Relaxed surfaces of Zn2GeO4 (R-3)

Miller indices refer to the conventional cell with roughly a = 14.2 Å, c = 9.5 Å. A slab's termination, or an adsorbate's site, needn't be the most stable one. Unless it was free, the lattice is the bulk crystal's, which may come from another functional.

A (21-31) slab (18 Ge, 72 O and 36 Zn atoms), relaxed in r2SCAN+rVV10:
126
Lattice="8.7873 0 0 -0.7343 15.0625 0 0 0 26.2162" pbc="T T F"
O 1.947 0.295 7.314
O 0.838 7.125 7.303
O 7.584 10.571 7.499
O 4.081 14.941 7.474
O 7.738 4.942 7.554
Zn -0.155 8.969 7.617
O 4.065 5.593 7.653
Zn 2.624 6.741 7.696
Zn 1.624 1.966 7.883
Zn 5.592 14.003 7.904
O 1.503 10.059 8.037
O 7.231 14.863 7.952
Ge 2.556 14.765 8.238
Zn 0.829 11.859 8.275
Zn 7.036 3.483 8.4
Ge 8.481 6.249 8.375
O 2.337 3.552 8.507
O 5.404 12.255 8.708
O 2.271 13.066 8.689
Ge 3.917 4.32 8.796
O 7.579 7.704 8.764
O 5.255 3.151 8.926
Ge 6.839 11.251 8.923
O 8.566 2.341 8.994
O 2.866 7.896 9.264
Ge 8.149 0.62 9.438
O 8.182 12.282 9.436
Ge 2.109 9.435 9.563
O 3.377 0.746 9.715
Zn 3.721 12.285 9.736
O 0.408 5.58 9.886
Zn 1.003 3.771 9.951
Zn 5.028 1.609 10.181
O 6.481 10.109 10.212
O 3.304 10.479 10.3
O 6.629 0.549 10.356
O 3.734 4.962 10.437
Zn 7.732 8.659 10.447
O 0.563 0.036 10.568
O 0.738 9.441 10.674
Zn 3.338 6.811 10.783
Zn -0.185 13.225 11.05
Zn 2.162 0.939 11.213
Zn 4.844 9.735 11.192
O 3.927 13.315 11.395
O 1.61 2.791 11.464
O 4.75 7.843 11.632
Zn 5.603 14.256 11.723
Zn 0.229 6.167 11.788
O 7.526 7.371 11.861
O 1.312 12.423 11.973
O 4.891 2.345 12.054
Zn 4.324 4.209 12.118
O 1.925 7.037 12.084
O 6.964 12.921 12.071
Zn 0.961 10.546 12.271
Ge 5.974 7.124 12.645
Ge 2.654 13.376 12.605
O 5.183 10.732 12.817
O 2.066 15.02 12.767
O 5.711 5.402 12.866
O 0.024 4.605 12.966
Ge 1.379 3.486 13.072
Ge 6.674 11.577 13.145
O 8.029 10.458 13.251
O 5.987 0.042 13.449
O 2.87 4.33 13.399
O 2.342 9.661 13.35
Ge 5.399 1.686 13.611
Ge 2.079 7.938 13.571
Zn 7.092 4.516 13.945
O 1.089 2.142 14.145
O 6.128 8.026 14.132
Zn 3.729 10.854 14.098
O 6.741 2.64 14.243
O 3.162 12.718 14.163
O 0.527 7.691 14.355
Zn 7.824 8.896 14.428
Zn 2.45 0.806 14.493
O 3.303 7.22 14.584
O 4.126 1.748 14.821
O 6.443 12.272 14.753
Zn 3.209 5.328 15.025
Zn 5.891 14.123 15.003
Zn 8.238 1.837 15.167
Zn 4.715 8.251 15.433
O 7.315 5.622 15.542
O 7.49 15.026 15.648
Zn 0.321 6.403 15.769
O 4.319 10.1 15.78
O 4.748 4.583 15.916
O 1.424 14.514 15.861
O 1.571 4.954 16.004
Zn 3.025 13.453 16.035
O 7.645 9.483 16.331
Zn 7.05 11.291 16.266
Zn 4.331 2.777 16.48
O 4.676 14.316 16.501
Ge 5.944 5.628 16.653
O -0.129 2.781 16.78
Ge -0.096 14.442 16.778
O 5.187 7.167 16.953
O -0.513 12.722 17.223
Ge 1.214 3.811 17.294
O 2.798 11.911 17.29
Ge 4.135 10.743 17.42
O 5.782 1.997 17.527
O 2.649 2.807 17.508
O 0.474 7.359 17.452
O 5.716 11.51 17.709
Ge -0.428 8.814 17.841
Zn 1.017 11.58 17.817
Zn 7.224 3.204 17.942
Ge 5.497 0.297 17.979
O 6.55 5.003 18.18
O 0.821 0.199 18.265
Zn 2.461 1.059 18.312
Zn 6.429 13.096 18.334
Zn 5.429 8.321 18.52
Zn 8.208 6.093 18.599
O 3.988 9.47 18.563
O 3.972 0.122 18.742
O 0.469 4.492 18.717
O 0.315 10.121 18.663
O 7.215 7.938 18.913
O 6.106 14.768 18.902

A (11-20) slab (12 Ge, 48 O and 24 Zn atoms), relaxed in r2SCAN+rVV10:
84
Lattice="8.7873 0 0 3.4186 8.8563 0 0 0 28.2664" pbc="T T F"
O 7.319 3.389 7.055
O 3.839 2.558 7.206
O 6.143 8.734 7.265
Zn 5.506 3.211 7.387
Ge 3.49 1.157 8.134
Zn 5.863 7.361 8.424
Ge 7.754 3.047 8.707
O 8.09 1.334 9.048
O 4.804 0.481 9.162
O 9.108 4.002 9.327
Zn 6.653 0.138 9.399
O 6.134 3.328 9.365
O 10.388 7.064 9.37
Zn 8.9 5.89 9.476
O 7.027 6.395 9.537
O 2.469 1.63 9.558
O 4.363 7.577 9.61
O 3.51 4.833 9.706
Zn 2.166 3.505 9.929
Zn 0.863 0.647 9.962
Ge 3.114 6.454 10.119
Zn 4.323 0.891 11.02
Zn 5.574 3.802 11.096
Ge 6.826 6.662 11.284
O 6.327 0.3 11.591
O 8.488 6.105 11.665
O 0.34 0.78 11.835
O 2.81 6.666 11.846
O 6.612 8.322 11.785
O 4.291 2.577 11.932
O 7.314 3.042 11.929
O 1.698 3.581 11.879
O 5.649 5.573 11.941
Ge 7.552 1.37 12.334
Zn 8.751 4.255 12.349
Zn 9.863 7.323 12.384
Zn 1.756 0.167 12.992
Ge 2.966 3.091 12.974
Zn 4.142 6.045 13.118
O 2.473 1.708 13.951
O 3.502 4.428 13.966
O 7.514 1.27 14.092
O 4.691 7.586 14.175
O 8.704 4.428 14.301
O 9.733 7.148 14.315
Zn 8.064 2.811 15.148
Ge 9.24 5.765 15.293
Zn 10.45 8.69 15.274
Zn 2.343 1.533 15.883
Zn 3.455 4.602 15.918
Ge 4.654 7.486 15.933
O 6.556 3.284 16.325
O 4.892 5.814 16.337
O 7.915 6.279 16.335
O 9.396 2.19 16.421
O 10.508 5.275 16.388
O 11.866 8.077 16.431
O 5.594 0.535 16.481
O 3.718 2.751 16.601
O 5.879 8.557 16.676
Ge 5.38 2.195 16.983
Zn 6.632 5.054 17.17
Zn 7.883 7.965 17.246
Ge 9.092 2.402 18.147
Zn 10.04 5.351 18.337
Zn 11.343 8.209 18.304
O 8.696 4.023 18.56
O 7.843 1.28 18.657
O 5.179 2.461 18.729
O 9.737 7.227 18.708
Zn 3.306 2.967 18.791
O 1.818 1.793 18.896
O 3.097 4.855 18.94
O 6.072 5.529 18.901
Zn 5.553 8.718 18.867
O 7.402 8.375 19.104
O 4.116 7.522 19.218
Ge 4.452 5.809 19.56
Zn 6.343 1.495 19.842
Ge 8.716 7.699 20.132
Zn 6.7 5.645 20.879
O 6.063 0.122 21.001
O 8.367 6.299 21.06
O 4.887 5.468 21.212

A (3-1-21) slab (18 Ge, 72 O and 36 Zn atoms), relaxed in r2SCAN+rVV10:
126
Lattice="8.7873 0 0 0.7343 15.0625 0 0 0 26.3425" pbc="T T F"
O 5.459 2.972 6.944
O 0.6 6.665 7.158
O 3.735 13.08 7.202
O 0.695 12.689 7.404
Zn 8.109 5.297 7.451
Zn 5.187 1.289 7.58
Zn 2.031 5.292 7.767
O 0.651 3.986 7.946
Ge 2.238 13.134 8.049
Zn 8.67 14.237 8.075
O 3.84 5.047 8.187
O 6.973 14.87 8.218
Ge 5.267 4.016 8.301
O 1.34 9.361 8.257
Zn 4.671 11.885 8.267
O 6.538 5.24 8.382
O 5.027 10.104 8.43
Ge 0.801 7.792 8.541
O 1.69 14.733 8.678
O 3.924 0.558 8.845
O 1.968 6.677 9.369
O 7.963 2.159 9.493
Zn 3.848 6.453 9.54
Zn 2.152 0.753 9.623
Ge 0.419 3.312 9.583
O 2.62 12.172 9.554
Ge 5.856 14.571 9.6
O 5.255 7.599 9.713
O 8.247 7.729 9.694
Zn 1.86 10.409 9.741
O 5.167 3.173 9.849
O 5.561 12.878 9.782
Zn 6.831 6.48 9.898
Ge 4.909 9.308 9.934
O 1.975 2.632 10.031
Zn 6.555 2.03 10.742
O 8.945 4.675 10.72
O 3.307 9.391 10.669
Zn 3.549 3.312 10.893
O 5.822 0.251 11.028
Zn 7.941 9.085 11.085
O 6.141 9.865 11.081
Zn 1.531 5.939 11.153
O 9.281 10.475 11.215
O 3.482 5.296 11.337
Zn 2.942 12.964 11.278
O 3.488 14.854 11.276
Zn 5.931 11.763 11.356
O 6.256 5.612 11.511
O 7.489 12.553 12.151
Zn 7.716 4.628 12.284
Ge 4.787 5.923 12.406
O 1.455 7.321 12.439
Zn 2.867 8.666 12.4
O 4.284 12.046 12.352
O 3.7 2.262 12.543
O 7.226 2.79 12.455
Ge 8.969 11.655 12.481
O 1.466 12.84 12.581
Ge 3.302 0.543 12.747
Zn 6.994 14.319 12.715
O 4.481 7.583 12.798
O 7.619 8.094 12.754
O 7.724 0.228 13.544
Ge 8.904 7.267 13.596
Zn 5.946 8.554 13.628
O 5.321 14.779 13.589
O 8.506 5.548 13.799
O 2.687 10.033 13.762
O 1.964 0.49 13.903
Ge 7.419 1.887 13.937
O 4.98 5.021 13.888
Ge 3.971 11.218 13.861
Zn 1.286 14.207 13.942
O 8.656 10.827 13.99
Zn 4.489 3.183 14.059
O 5.451 10.32 14.192
O 5.95 2.199 14.832
O 8.724 2.515 15.005
Zn 7.009 11.11 14.986
O 0.665 8.019 15.066
Zn 1.211 9.909 15.064
O 3.659 12.399 15.127
Zn 1.888 1.872 15.19
O 6.384 7.56 15.315
O 6.799 13.008 15.262
Zn 4.999 13.788 15.257
Zn 8.657 4.499 15.449
O 3.26 3.136 15.623
Zn 5.651 5.781 15.601
O 0.846 13.483 15.674
O 1.444 5.179 16.311
Zn 5.375 1.331 16.444
Ge 8.031 13.566 16.409
O 7.039 4.638 16.494
O 3.959 0.082 16.649
O 6.951 0.212 16.63
O 7.379 9.995 16.561
Zn 2.293 12.464 16.601
Zn 1.266 7.058 16.719
Ge 7.085 8.302 16.743
Zn 8.358 1.358 16.803
Ge 3 4.499 16.759
O 4.243 5.652 16.849
O 1.533 10.701 16.789
O 1.451 1.134 16.974
O 8.282 7.253 17.498
O 2.463 8.14 17.665
Ge 2.617 0.019 17.802
O 7.913 12.77 17.913
O 5.668 2.571 17.96
Ge 6.939 3.795 18.041
O 5.967 8.003 18.125
Zn 8.269 10.988 18.075
O 2.813 13.513 18.085
O 8.366 2.764 18.155
Zn 4.27 8.636 18.268
Ge 1.915 9.739 18.293
O 2.767 3.825 18.396
Zn 1.387 2.519 18.576
Zn 7.019 6.522 18.762
Zn 4.097 2.513 18.891
O 3.458 10.184 18.938
O 9.205 9.793 19.141
O 2.819 1.146 19.185
O 6.747 4.838 19.398

A (10-10) slab (18 Ge, 72 O and 36 Zn atoms), relaxed in r2SCAN+rVV10:
126
Lattice="9.4932 0 0 0 14.1988 0 0 0 26.1613" pbc="T T F"
O 7.174 4.772 6.971
O 3.239 4.866 7.187
O 7.831 8.314 7.268
Zn 7.177 6.557 7.489
Zn 4.09 3.31 7.777
O 8.681 2.55 8.139
Ge 7.213 3.526 8.12
O 5.239 6.943 8.132
O 2.516 2.259 8.247
O 5.752 2.547 8.225
Zn 0.939 3.257 8.218
Ge 3.741 6.06 8.355
O 2.327 11.395 8.41
O 5.655 12.021 8.432
O 8.543 12.012 8.451
O 2.424 7.185 8.644
Zn 2.231 9.539 8.768
Ge 8.405 8.556 8.892
Zn 5.462 8.646 8.98
Zn 3.915 12.201 9.068
Zn 0.789 12.285 9.057
Zn 0.822 6.525 9.228
Ge 7.097 12.433 9.259
O 0.99 0.153 9.407
O 8.514 6.812 9.352
O 3.875 0.088 9.54
Zn 8.77 0.978 9.541
O 0.455 9.185 9.483
O 7.151 0.042 9.559
Zn 5.552 1.031 9.624
Ge 2.452 1.067 9.605
O 7.05 9.25 9.748
O 7.278 4.303 9.805
O 0.752 4.53 9.811
O 3.987 4.922 9.77
O 3.872 9.24 9.773
Zn 5.519 4.256 10.748
Ge 8.77 4.044 10.75
Zn 2.54 4.105 10.772
O 2.403 2.203 10.971
O 8.882 2.336 11.033
O 3.873 11.705 11.031
O 0.719 11.906 11.049
O 7.038 11.907 10.969
O 5.491 2.35 11.123
Zn 0.685 10.002 11.33
Ge 3.879 10.004 11.371
Zn 7.016 10.089 11.511
O 2.391 9.473 12.151
O 5.314 9.463 12.207
O 8.697 4.892 12.264
O 8.637 9.421 12.32
Ge 0.822 12.931 12.438
Zn 4.021 13.018 12.388
O 5.44 4.978 12.54
Zn 7.174 13.054 12.461
O 2.278 13.917 12.49
O 2.507 4.889 12.553
O 8.891 13.967 12.591
O 5.574 14.166 12.554
Ge 5.523 1.696 12.744
Zn 2.34 1.61 12.83
Zn 8.711 1.661 12.847
Zn 0.782 5.439 13.315
Zn 7.153 5.489 13.332
Ge 3.971 5.403 13.417
O 4.053 2.121 13.621
O 6.986 2.21 13.608
O 3.92 7.133 13.608
O 0.602 7.331 13.571
O 7.216 7.381 13.672
Zn 2.319 8.244 13.7
Ge 8.671 8.367 13.723
Zn 5.472 8.28 13.773
O 0.856 11.877 13.841
O 0.796 2.207 13.898
O 4.179 11.835 13.954
O 7.102 11.826 14.011
Zn 2.477 11.21 14.65
Ge 5.614 11.294 14.79
Zn 8.808 11.297 14.831
O 4.002 4.75 15.039
O 0.611 4.764 15.129
O 8.774 9.393 15.112
O 5.62 9.594 15.13
O 7.09 4.896 15.19
O 2.455 9.392 15.193
Zn 3.974 2.844 15.413
Zn 6.953 2.994 15.389
Ge 0.723 3.055 15.411
O 8.741 2.569 16.35
O 5.506 2.178 16.391
O 2.216 2.797 16.356
O 2.443 12.048 16.413
O 5.621 12.058 16.389
Zn 3.941 6.068 16.538
Ge 7.042 6.032 16.556
Zn 0.723 6.121 16.621
O 5.618 7.012 16.621
O 2.342 7.058 16.602
O 9.038 12.113 16.678
O 0.979 0.288 16.809
O 8.503 6.947 16.754
Zn 8.671 0.575 16.933
Ge 2.396 8.865 16.902
Zn 8.704 9.014 17.104
Zn 5.579 9.098 17.093
Zn 4.031 12.653 17.182
Ge 1.088 12.742 17.269
Zn 7.262 11.759 17.394
O 7.069 14.113 17.517
O 0.95 9.286 17.71
O 3.839 9.277 17.729
Ge 5.753 1.039 17.806
O 7.166 9.903 17.752
Zn 8.554 3.842 17.944
O 3.742 4.552 17.937
O 6.977 4.84 17.914
O 4.254 0.156 18.029
Ge 2.28 3.574 18.041
O 0.813 4.549 18.023
Zn 5.404 3.789 18.384
Zn 2.316 0.542 18.672
O 1.662 12.984 18.893
O 6.254 2.234 18.974
O 2.319 2.327 19.19

A (10-10) slab (18 Ge, 72 O and 36 Zn atoms), relaxed in r2SCAN+rVV10 with the first 54 atoms held:
126
Lattice="9.4932 0 0 0 14.1988 0 0 0 26.4305" pbc="T T F"
Zn 8.697 11.311 10.848
Zn 2.363 11.349 10.877
Ge 5.54 11.291 10.905
O 3.942 4.745 11.069
O 8.716 9.388 11.107
O 5.552 9.556 11.128
O 0.777 4.643 11.203
O 7.106 4.811 11.225
O 2.387 9.453 11.263
Ge 0.789 2.908 11.427
Zn 3.965 2.85 11.455
Zn 7.125 2.887 11.484
O 2.25 2.364 12.221
O 8.835 2.372 12.268
O 5.542 2.311 12.427
O 5.542 11.951 12.537
Zn 3.961 5.931 12.605
Ge 7.117 5.872 12.616
O 2.378 7.036 12.633
Zn 0.801 5.925 12.652
O 8.579 6.831 12.69
O 5.671 6.868 12.66
O 2.25 12.104 12.685
O 8.835 12.059 12.669
Ge 2.376 8.779 12.877
Zn 5.532 8.818 12.923
Zn 8.692 8.775 12.941
Zn 3.965 12.524 13.489
Zn 7.125 12.48 13.508
Ge 0.789 12.519 13.553
O 4.079 0.268 13.74
O 0.914 9.195 13.745
O 0.787 0.064 13.798
O 6.987 0.232 13.771
Zn 2.363 1.175 13.778
Ge 5.54 1.228 13.815
Zn 8.697 1.169 13.825
O 3.822 9.24 13.761
O 7.115 9.347 13.893
O 7.115 4.788 14.004
O 0.914 4.736 14.21
O 3.822 4.727 14.163
Zn 5.532 4.212 14.947
Ge 2.376 4.192 15.004
Zn 8.692 4.249 14.976
O 5.552 2.289 15.205
O 2.387 2.457 15.227
O 0.777 11.845 15.168
O 7.106 11.742 15.302
O 3.942 11.91 15.324
O 8.716 2.354 15.362
Ge 7.117 10.007 15.526
Zn 0.801 9.949 15.554
Zn 3.961 9.987 15.582
O 3.505 11.925 7.127
O 0.106 12.135 7.276
O 6.244 12.608 7.474
Zn 4.485 13.513 7.491
O 5.52 1.115 7.577
Zn 7.239 14.073 7.883
Zn 0.775 10.544 8.029
Zn 7.048 11.004 8.16
O 2.256 14.088 8.225
O 8.942 0.437 8.35
O 5.379 9.79 8.281
Ge 3.904 10.728 8.261
O 8.56 9.652 8.415
Ge 0.688 13.308 8.41
O 8.681 4.365 8.518
O 2.453 9.729 8.497
O 2.472 4.798 8.553
Ge 5.471 2.447 8.748
O 5.367 4.317 8.667
Zn 8.731 2.461 8.766
Zn 2.388 1.506 9.097
Zn 0.741 5.235 9.253
Zn 7.253 5.29 9.332
Ge 3.894 5.237 9.385
O 4.039 7.03 9.47
O 0.607 7.337 9.521
O 7.237 7.309 9.524
O 6.957 2.206 9.637
Zn 5.542 8.285 9.587
O 4.057 2.07 9.698
Zn 2.388 8.134 9.727
Ge 8.66 8.359 9.65
O 0.837 2.216 9.831
O 4.076 11.666 9.931
O 0.792 12.164 9.882
O 6.988 11.801 10.082
O 5.669 9.497 16.349
O 2.373 9.134 16.548
O 8.581 9.632 16.499
O 2.327 4.884 16.6
O 8.601 5.029 16.732
Zn 0.777 13.164 16.703
O 5.701 4.893 16.793
Ge 3.998 12.939 16.78
Zn 7.116 13.014 16.843
O 2.558 13.962 16.91
O 5.42 13.99 16.906
O 8.618 0.07 16.961
Ge 8.764 1.863 17.046
Zn 5.404 1.809 17.099
Zn 2.423 1.864 17.178
Zn 0.776 5.593 17.333
Zn 3.926 4.638 17.664
Ge 7.187 4.653 17.683
O 7.291 2.782 17.764
O 0.693 2.302 17.877
O 3.977 2.735 17.913
O 0.712 11.57 17.933
Ge 2.477 7.99 18.021
O 4.097 11.646 18.016
O 3.716 6.662 18.081
O 7.278 11.508 18.15
O 0.908 7.21 18.206
Ge 8.753 10.57 18.17
Zn 5.61 10.295 18.27
Zn 2.389 10.754 18.402
Zn 5.419 7.225 18.547
O 7.138 5.985 18.854
Zn 8.173 7.786 18.94
O 6.413 8.69 18.957
O 3.059 9.163 19.155
O 9.153 9.373 19.304

A (10-11) slab (12 Ge, 48 O and 24 Zn atoms), relaxed in r2SCAN+rVV10 with the first 49 atoms held:
84
Lattice="8.7873 0 0 -2.6843 8.3672 0 0 0 30.9966" pbc="T T F"
O -0.189 3.624 11.249
Zn 4.407 3.125 11.457
O 2.658 4.038 11.508
O 6.755 1.027 11.685
O -1.085 6.637 11.753
O 1.088 1.037 12.108
O 2.296 7.173 12.053
O 5.754 4.258 12.298
Zn -0.558 2.078 12.351
O 4.159 1.533 12.539
Ge 5.461 0.373 12.684
Zn 2.492 5.399 12.895
Zn 2.456 1.374 13.443
Zn -0.535 6.477 13.595
O 0.825 5.125 13.849
Ge 5.491 4.677 13.984
O 3.967 5.548 14.132
O -0.655 2.658 14.2
O 6.056 0.267 14.326
O 0.047 8.1 14.484
O 6.758 5.709 14.61
O 2.136 2.82 14.679
Ge 0.612 3.69 14.827
O 5.278 3.242 14.961
Zn 6.638 1.89 15.216
Zn 3.647 6.993 15.368
Zn 3.611 2.968 15.915
Ge 0.642 7.994 16.126
O 1.944 6.834 16.272
O 0.348 4.11 16.512
Zn 6.661 6.289 16.459
O 5.015 7.33 16.702
O 3.807 1.194 16.757
O 7.188 1.73 17.058
O -0.652 7.34 17.126
O 3.445 4.329 17.302
Zn 1.696 5.242 17.353
O 6.292 4.743 17.562
Zn -1.055 3.454 17.735
Ge 7.415 0.202 17.905
Ge 4.79 4.484 18.42
Zn 4.473 1.233 18.59
O 3.229 8.311 18.763
O -0.026 0.358 19.023
Zn -0.961 7.812 18.972
O 1.386 5.714 19.199
O 5.018 2.957 19.267
O -0.388 3.493 19.568
O 4.507 5.724 19.623
O 4.177 2.712 7.541
O 6.945 1.64 8.304
Ge 5.552 2.777 8.573
Zn -0.518 2.983 8.768
Zn 3.032 1.776 8.867
O 1.327 2.779 9.147
O 6.657 4.104 9.12
O 1.037 5.538 9.613
O 2.589 0.114 9.864
Zn 7.113 0.556 9.859
O 4.757 2.037 9.966
O 5.875 7.773 9.952
Ge 1.316 4.043 10.406
Zn 1.063 7.13 10.558
Zn 7.075 4.899 10.945
Ge -1.524 8.15 10.875
O 3.05 0.571 19.93
O -1.161 6.147 19.92
Zn 2.841 6.796 19.967
Ge 0.153 5.018 20.244
Zn -0.261 1.762 20.417
Zn 5.945 6.36 20.614
Zn 5.329 2.419 21.086
O 6.836 1.37 21.285
Ge 2.684 1.191 21.59
O 1.027 1.703 21.787
O 0.627 5.073 21.89
O 2.742 7.41 21.885
O 5.584 7.395 22.031
O 3.826 2.354 22.112
Ge 4.149 8.361 22.433
Zn 0.971 6.803 22.456
O -0.199 8.223 22.801
Zn 0.549 0.3 23.193
O 7.524 0.541 23.925

A (10-11) slab (12 Ge, 48 O and 24 Zn atoms), relaxed in r2SCAN+rVV10:
84
Lattice="8.7873 0 0 -2.6843 8.3672 0 0 0 28.8106" pbc="T T F"
O 4.2 7.615 6.834
O 4.209 0.838 7.322
O 5.511 4.601 7.508
Ge 5.777 0.249 7.677
Zn 5.218 6.444 7.858
O 6.756 1.818 7.984
Ge 5.86 3.302 8.548
Zn 3.176 1.511 8.797
Zn -0.288 2.14 8.998
O 1.589 2.706 9.096
Zn -0.807 5.58 9.121
O -2.173 6.816 9.197
O 2.981 7.758 9.265
O 7.303 3.768 9.531
O 4.609 2.695 9.602
O 1.015 5.415 9.58
O 2.664 0.061 10.019
O 8.559 0.663 10.218
Zn 1.426 7.186 10.326
Ge 1.514 3.918 10.385
Zn 6.781 0.102 10.521
Ge -1.574 7.88 10.677
O 2.885 4.332 11.378
Zn 4.463 3.159 11.466
O 0.27 3.361 11.52
Zn -1.358 4.394 11.509
O -0.996 6.329 11.509
O 6.561 1.248 12.012
O 2.381 7.299 12.07
O 0.966 0.262 12.41
Zn -0.362 1.68 12.401
O 5.762 4.255 12.395
O 3.941 1.615 12.494
Ge 5.214 0.499 12.895
Zn 2.514 5.501 12.924
Zn 2.275 1.266 13.39
Zn -0.654 6.546 13.426
O 0.795 5.157 13.761
Ge 5.5 4.675 14.086
O -0.652 2.601 14.165
O 3.99 5.587 14.197
O 0.369 8.011 14.238
O 5.745 0.356 14.546
O 2.124 2.78 14.587
O 6.766 5.766 14.619
Ge 0.614 3.692 14.698
O 5.319 3.21 15.023
Zn 6.768 1.821 15.358
Zn 3.839 7.101 15.394
Zn 3.6 2.866 15.86
Ge 0.9 7.868 15.889
O 2.173 6.752 16.29
O 0.353 4.112 16.389
Zn 6.476 6.686 16.383
O 5.148 8.105 16.374
O 3.734 1.068 16.714
O -0.447 7.119 16.772
O 7.11 2.038 17.275
Zn 7.472 3.973 17.275
O 5.844 5.006 17.264
Zn 1.651 5.208 17.318
O 3.229 4.035 17.406
Ge 7.688 0.487 18.107
Zn -0.666 8.265 18.263
Ge 4.6 4.449 18.399
Zn 4.688 1.181 18.457
O -2.444 7.704 18.566
O 3.45 8.306 18.765
O 5.1 2.952 19.204
O 1.505 5.672 19.182
O -1.189 4.599 19.253
O 3.133 0.609 19.519
O 8.287 1.551 19.587
Zn 6.921 2.787 19.663
O 4.525 5.661 19.688
Zn 6.402 6.227 19.786
Zn 2.938 6.855 19.987
Ge 0.254 5.065 20.236
O -0.642 6.549 20.8
Zn 0.896 1.923 20.926
Ge 0.337 8.118 21.107
O 0.603 3.766 21.276
O 1.905 7.529 21.462
O 1.915 0.752 21.95
